Relaxed structures: Si0.9375Ge0.0625/Si0.1875Ge0.8125 on Si0.625Ge0.375(001)

Each layer is strained to the substrate's lattice, and an alloy is one quasirandom cell.

A superlattice of the two layers (Ge41Si55), relaxed in r2SCAN:
96
Lattice="7.798 0 0 0 7.798 0 0 0 33.1837" pbc="T T T"
Si 3.9 0.001 0.699
Si 7.797 0.001 0.702
Si 3.907 3.899 0.685
Si 7.79 3.9 0.688
Si 5.846 0.006 2.035
Si 1.952 3.905 2.011
Si 5.846 3.894 2.033
Si 1.952 7.793 2.032
Si 1.95 1.957 3.358
Si 5.848 1.95 3.38
Si 1.95 5.841 3.369
Si 5.847 5.848 3.372
Si 0.006 1.955 4.707
Si 3.892 1.955 4.714
Si 0.003 5.844 4.712
Si 3.895 5.844 4.715
Si 0.025 0.005 6.037
Si 3.873 0 6.045
Si 0.001 3.894 6.059
Si 3.897 3.899 6.068
Si 1.945 0.003 7.406
Ge 5.852 0.004 7.407
Si 1.945 3.896 7.407
Si 5.853 3.895 7.408
Si 1.924 5.848 8.739
Si 1.948 1.95 8.759
Si 5.849 1.975 8.782
Si 5.873 5.823 8.761
Si 0.004 1.954 10.114
Si 3.894 1.954 10.114
Si 0.005 5.843 10.113
Ge 3.893 5.843 10.113
Si 0 0.001 11.453
Si 3.899 0.025 11.472
Si 0.007 3.898 11.465
Si 3.892 3.874 11.485
Si 1.946 0.006 12.804
Si 5.851 0.002 12.803
Si 1.946 3.892 12.825
Si 5.851 3.896 12.806
Si 5.852 1.948 14.147
Si 5.846 5.849 14.147
Si 1.945 1.94 14.168
Si 1.951 5.857 14.15
Si 3.909 1.942 15.491
Si 7.787 1.942 15.491
Si 0.001 5.855 15.481
Si 3.897 5.855 15.489
Ge 3.899 3.899 16.865
Ge 7.797 3.901 16.854
Ge 3.924 7.796 16.894
Ge 7.772 7.795 16.884
Ge 1.943 0.026 18.317
Ge 1.942 3.873 18.306
Ge 5.855 3.926 18.304
Si 5.855 7.772 18.305
Ge 5.859 1.923 19.688
Si 1.937 1.955 19.72
Ge 1.939 5.843 19.721
Si 5.86 5.874 19.69
Ge 0.017 1.952 21.145
Ge 3.88 1.952 21.095
Ge 3.934 5.847 21.096
Ge 7.762 5.848 21.146
Ge 3.9 0.001 22.527
Si 7.796 0.001 22.527
Ge 3.931 3.899 22.545
Si 7.769 3.899 22.546
Ge 5.877 0.004 23.933
Ge 1.923 3.903 23.934
Si 5.876 3.895 23.934
Ge 1.921 7.794 23.932
Ge 5.858 1.977 25.347
Ge 5.858 5.821 25.347
Ge 1.942 1.945 25.378
Ge 1.942 5.852 25.377
Ge 3.914 1.948 26.796
Ge 7.785 1.948 26.812
Ge 3.905 5.849 26.796
Ge 7.794 5.849 26.813
Ge 0 3.898 28.242
Ge 3.9 3.898 28.234
Ge 3.933 7.797 28.249
Ge 7.766 0 28.257
Ge 1.951 0.026 29.667
Ge 1.951 3.872 29.678
Ge 5.848 3.927 29.677
Si 5.849 7.772 29.675
Si 1.951 1.946 31.081
Ge 5.848 1.923 31.059
Ge 1.952 5.852 31.082
Si 5.847 5.875 31.062
Ge 0.021 1.944 32.49
Ge 3.878 1.944 32.487
Ge 3.932 5.856 32.488
Ge 7.766 5.855 32.489
